Relaxed surfaces of TiBeSi (Pnma)

Miller indices refer to the conventional cell with roughly a = 5.9 Å, b = 3.6 Å, c = 6.8 Å. A slab's termination, or an adsorbate's site, needn't be the most stable one. Unless it was free, the lattice is the bulk crystal's, which may come from another functional.

A (210) slab with OH added as an adsorbate (16 Be, 1 H, 1 O, 16 Si and 16 Ti atoms), relaxed in r2SCAN with the first 24 atoms held:
50
Lattice="6.842 0 0 0 9.3678 0 0 0 23.1891" pbc="T T F"
Si 4.182 0.867 6.034
Si 6.081 5.551 6.034
Ti 5.523 3.09 6.446
Ti 4.74 7.773 6.446
Be 6.304 0.429 6.704
Be 3.959 5.113 6.704
Be 2.984 2.414 7.047
Be 0.437 7.098 7.047
Si 0.758 2.042 7.431
Si 2.663 6.726 7.431
Ti 1.208 4.571 7.49
Ti 2.213 9.254 7.49
Si 4.086 3.675 8.452
Si 6.177 8.359 8.452
Ti 4.698 1.171 8.665
Ti 5.565 5.855 8.665
Be 6.304 3.252 8.873
Be 3.959 7.936 8.873
Be 0.59 0.501 9.44
Be 2.831 5.185 9.44
Ti 2.145 2.583 9.695
Ti 1.276 7.267 9.695
Si 2.782 0.071 9.972
Si 0.639 4.755 9.972
Si 6.202 1.81 10.71
Si 4.06 6.498 10.723
Ti 4.705 3.99 10.984
Ti 5.573 8.666 11.013
Be 6.267 6.081 11.249
Be 4.006 1.367 11.253
Be 0.543 3.305 11.804
Be 2.886 7.992 11.848
Ti 1.277 0.717 12.01
Ti 2.151 5.375 12
Si 2.756 2.892 12.209
Si 0.684 7.575 12.284
Ti 5.61 2.003 13.182
Ti 4.67 6.68 13.201
Si 6.101 4.523 13.25
Si 4.169 9.209 13.273
Be 3.876 4.132 13.608
Be 6.412 8.879 13.631
Be 2.902 1.501 13.974
Be 0.578 6.111 13.994
Ti 1.348 3.502 14.233
Ti 2.155 8.205 14.535
Si 0.729 1.102 14.587
Si 2.684 5.667 14.597
O 2.514 8.511 16.278
H 2.567 9.213 16.926

A (112) slab (16 Be, 16 Si and 16 Ti atoms), relaxed in r2SCAN:
48
Lattice="6.952 0 0 -3.1712 9.2243 0 0 0 22.8556" pbc="T T F"
Si 0.759 6.655 7.314
Be 2.377 1.917 7.45
Si 1.25 0.034 7.623
Be -0.223 4.693 7.687
Ti 4.274 3.714 7.818
Ti 2.654 8.267 7.816
Si 4.417 1.19 8.095
Be 2.769 5.818 8.19
Ti -0.145 2.083 8.392
Si 1.782 3.837 8.438
Ti -1.741 6.659 8.352
Be 0.148 8.487 8.471
Si -1.173 4.471 9.674
Be -2.771 9.118 9.692
Be 4.815 2.504 9.941
Ti 2.352 1.613 9.96
Ti 0.783 6.24 9.96
Si 3.234 7.154 9.995
Be 0.892 3.682 10.541
Ti 3.329 4.582 10.538
Ti 1.724 9.203 10.544
Si -0.724 8.276 10.562
Si -0.083 1.735 10.945
Be -1.664 6.315 10.899
Si 3.864 2.414 11.911
Be 2.273 7.059 11.957
Be 2.889 0.467 12.315
Ti -1.114 4.17 12.312
Si 1.334 5.097 12.294
Ti -2.719 8.792 12.317
Be 5.918 1.645 12.915
Ti 1.429 2.536 12.896
Si 4.328 6.22 12.86
Ti -0.174 7.133 12.895
Be 3.381 4.256 13.164
Si 1.783 8.902 13.182
Si 1.999 0.313 14.417
Be 0.462 4.886 14.385
Ti 3.926 2.067 14.464
Ti 2.351 6.715 14.503
Be -2.159 7.555 14.666
Si -0.636 2.959 14.76
Ti 6.459 0.435 15.038
Ti 4.908 5.106 15.039
Si 2.531 4.116 15.233
Be 0.832 8.681 15.169
Be 1.404 2.232 15.406
Si -0.149 6.719 15.542

A (112) slab with Cl added as an adsorbate (16 Be, 1 Cl, 16 Si and 16 Ti atoms), relaxed in r2SCAN with the first 24 atoms held:
49
Lattice="6.952 0 0 -3.1712 9.2243 0 0 0 22.8556" pbc="T T F"
Si 0.759 6.655 6.064
Be 2.377 1.917 6.2
Si 1.25 0.034 6.373
Be -0.223 4.693 6.437
Ti 4.274 3.714 6.568
Ti 2.654 8.267 6.566
Si 4.417 1.19 6.845
Be 2.769 5.818 6.94
Ti -0.145 2.083 7.142
Ti -1.741 6.659 7.102
Si 1.782 3.837 7.188
Be 0.148 8.487 7.221
Si -1.173 4.471 8.424
Be -2.771 9.118 8.442
Ti 2.352 1.613 8.71
Be 4.815 2.504 8.691
Ti 0.783 6.24 8.71
Si 3.234 7.154 8.745
Be 0.892 3.682 9.291
Ti 3.329 4.582 9.288
Si -0.724 8.276 9.312
Ti 1.724 9.203 9.294
Be -1.664 6.315 9.649
Si -0.083 1.735 9.695
Si 3.869 2.409 10.671
Be 2.269 7.072 10.709
Be 2.889 0.468 11.045
Si 1.346 5.102 11.028
Ti -1.108 4.173 11.055
Ti -2.72 8.791 11.067
Ti 1.432 2.538 11.623
Si 4.327 6.216 11.602
Ti -0.176 7.115 11.631
Be 5.917 1.633 11.669
Be 3.379 4.256 11.915
Si 1.778 8.892 11.986
Si 1.981 0.312 13.115
Be 0.47 4.899 13.097
Ti 2.347 6.67 13.227
Ti 3.945 2.088 13.27
Be -2.166 7.556 13.418
Si -0.595 2.991 13.451
Ti 6.453 0.46 13.836
Ti 4.914 5.095 13.776
Si 2.53 4.116 13.984
Be 0.805 8.654 14.014
Be 1.413 2.222 14.12
Si -0.142 6.678 14.299
Cl 4.672 0.735 15.474

A (112) slab with Cl added as an adsorbate (16 Be, 1 Cl, 16 Si and 16 Ti atoms), relaxed in r2SCAN with the first 24 atoms held:
49
Lattice="6.952 0 0 -3.1712 9.2243 0 0 0 22.8556" pbc="T T F"
Si 0.759 6.655 6.064
Be 2.377 1.917 6.2
Si 1.25 0.034 6.373
Be -0.223 4.693 6.437
Ti 4.274 3.714 6.568
Ti 2.654 8.267 6.566
Si 4.417 1.19 6.845
Be 2.769 5.818 6.94
Ti -0.145 2.083 7.142
Ti -1.741 6.659 7.102
Si 1.782 3.837 7.188
Be 0.148 8.487 7.221
Si -1.173 4.471 8.424
Be -2.771 9.118 8.442
Ti 2.352 1.613 8.71
Be 4.815 2.504 8.691
Ti 0.783 6.24 8.71
Si 3.234 7.154 8.745
Be 0.892 3.682 9.291
Ti 3.329 4.582 9.288
Si -0.724 8.276 9.312
Ti 1.724 9.203 9.294
Be -1.664 6.315 9.649
Si -0.083 1.735 9.695
Si 3.837 2.426 10.656
Be 2.264 7.055 10.708
Be 2.898 0.47 11.043
Ti -1.118 4.164 11.049
Si 1.325 5.092 11.039
Ti -2.726 8.773 11.046
Be 5.9 1.61 11.649
Si 4.325 6.211 11.608
Ti -0.173 7.126 11.637
Ti 1.404 2.514 11.725
Be 3.36 4.253 11.931
Si 1.784 8.886 11.961
Si 1.995 0.281 13.06
Be 0.457 4.89 13.134
Ti 3.926 2.055 13.202
Ti 2.343 6.702 13.253
Si -0.679 2.991 13.378
Be -2.159 7.548 13.403
Ti 4.898 5.098 13.794
Ti 6.472 0.464 13.898
Be 0.794 8.677 13.923
Si 2.533 4.108 14.002
Be 1.37 2.202 14.34
Si -0.158 6.713 14.299
Cl 0.59 1.242 15.951

A (112) slab with OH added as an adsorbate (16 Be, 1 H, 1 O, 16 Si and 16 Ti atoms), relaxed in r2SCAN with the first 24 atoms held:
50
Lattice="6.952 0 0 -3.1712 9.2243 0 0 0 22.8556" pbc="T T F"
Si 0.759 6.655 6.064
Be 2.377 1.917 6.2
Si 1.25 0.034 6.373
Be -0.223 4.693 6.437
Ti 4.274 3.714 6.568
Ti 2.654 8.267 6.566
Si 4.417 1.19 6.845
Be 2.769 5.818 6.94
Ti -0.145 2.083 7.142
Ti -1.741 6.659 7.102
Si 1.782 3.837 7.188
Be 0.148 8.487 7.221
Si -1.173 4.471 8.424
Be -2.771 9.118 8.442
Ti 2.352 1.613 8.71
Be 4.815 2.504 8.691
Ti 0.783 6.24 8.71
Si 3.234 7.154 8.745
Be 0.892 3.682 9.291
Ti 3.329 4.582 9.288
Si -0.724 8.276 9.312
Ti 1.724 9.203 9.294
Be -1.664 6.315 9.649
Si -0.083 1.735 9.695
Si 3.867 2.411 10.675
Be 2.27 7.065 10.707
Be 2.891 0.467 11.044
Si 1.344 5.101 11.032
Ti -1.108 4.176 11.056
Ti -2.717 8.791 11.061
Ti 1.429 2.538 11.629
Si 4.329 6.215 11.605
Ti -0.177 7.119 11.636
Be 5.915 1.634 11.667
Be 3.379 4.258 11.922
Si 1.778 8.885 11.966
Si 1.965 0.307 13.103
Be 0.47 4.911 13.11
Ti 2.349 6.663 13.223
Ti 3.961 2.064 13.279
Be -2.178 7.559 13.429
Si -0.585 2.999 13.453
Ti 6.425 0.477 13.822
Ti 4.911 5.095 13.783
Si 2.531 4.094 13.991
Be 0.818 8.692 14.042
Be 1.416 2.195 14.135
Si -0.143 6.702 14.312
O 4.66 0.643 14.915
H 4.477 0.798 15.845

A (112) slab with OH added as an adsorbate (16 Be, 1 H, 1 O, 16 Si and 16 Ti atoms), relaxed in r2SCAN with the first 24 atoms held:
50
Lattice="6.952 0 0 -3.1712 9.2243 0 0 0 22.8556" pbc="T T F"
Si 0.759 6.655 6.064
Be 2.377 1.917 6.2
Si 1.25 0.034 6.373
Be -0.223 4.693 6.437
Ti 4.274 3.714 6.568
Ti 2.654 8.267 6.566
Si 4.417 1.19 6.845
Be 2.769 5.818 6.94
Ti -0.145 2.083 7.142
Ti -1.741 6.659 7.102
Si 1.782 3.837 7.188
Be 0.148 8.487 7.221
Si -1.173 4.471 8.424
Be -2.771 9.118 8.442
Ti 2.352 1.613 8.71
Be 4.815 2.504 8.691
Ti 0.783 6.24 8.71
Si 3.234 7.154 8.745
Be 0.892 3.682 9.291
Ti 3.329 4.582 9.288
Si -0.724 8.276 9.312
Ti 1.724 9.203 9.294
Be -1.664 6.315 9.649
Si -0.083 1.735 9.695
Si 3.835 2.431 10.657
Be 2.262 7.058 10.709
Be 2.906 0.471 11.021
Si 1.324 5.093 11.04
Ti -2.727 8.772 11.04
Ti -1.12 4.167 11.052
Be 5.896 1.612 11.644
Si 4.322 6.21 11.608
Ti -0.173 7.129 11.641
Ti 1.405 2.508 11.733
Be 3.352 4.254 11.941
Si 1.786 8.89 11.969
Si 2.019 0.259 13.02
Be 0.457 4.898 13.135
Ti 3.923 2.052 13.207
Ti 2.347 6.7 13.255
Si -0.684 3.001 13.371
Be -2.164 7.551 13.404
Ti 4.892 5.103 13.796
Ti 6.496 0.482 13.902
Be 0.812 8.684 13.944
Si 2.526 4.099 14.016
Si -0.162 6.722 14.302
Be 1.339 2.169 14.377
O 0.63 1.261 15.475
H 1.196 0.672 15.985
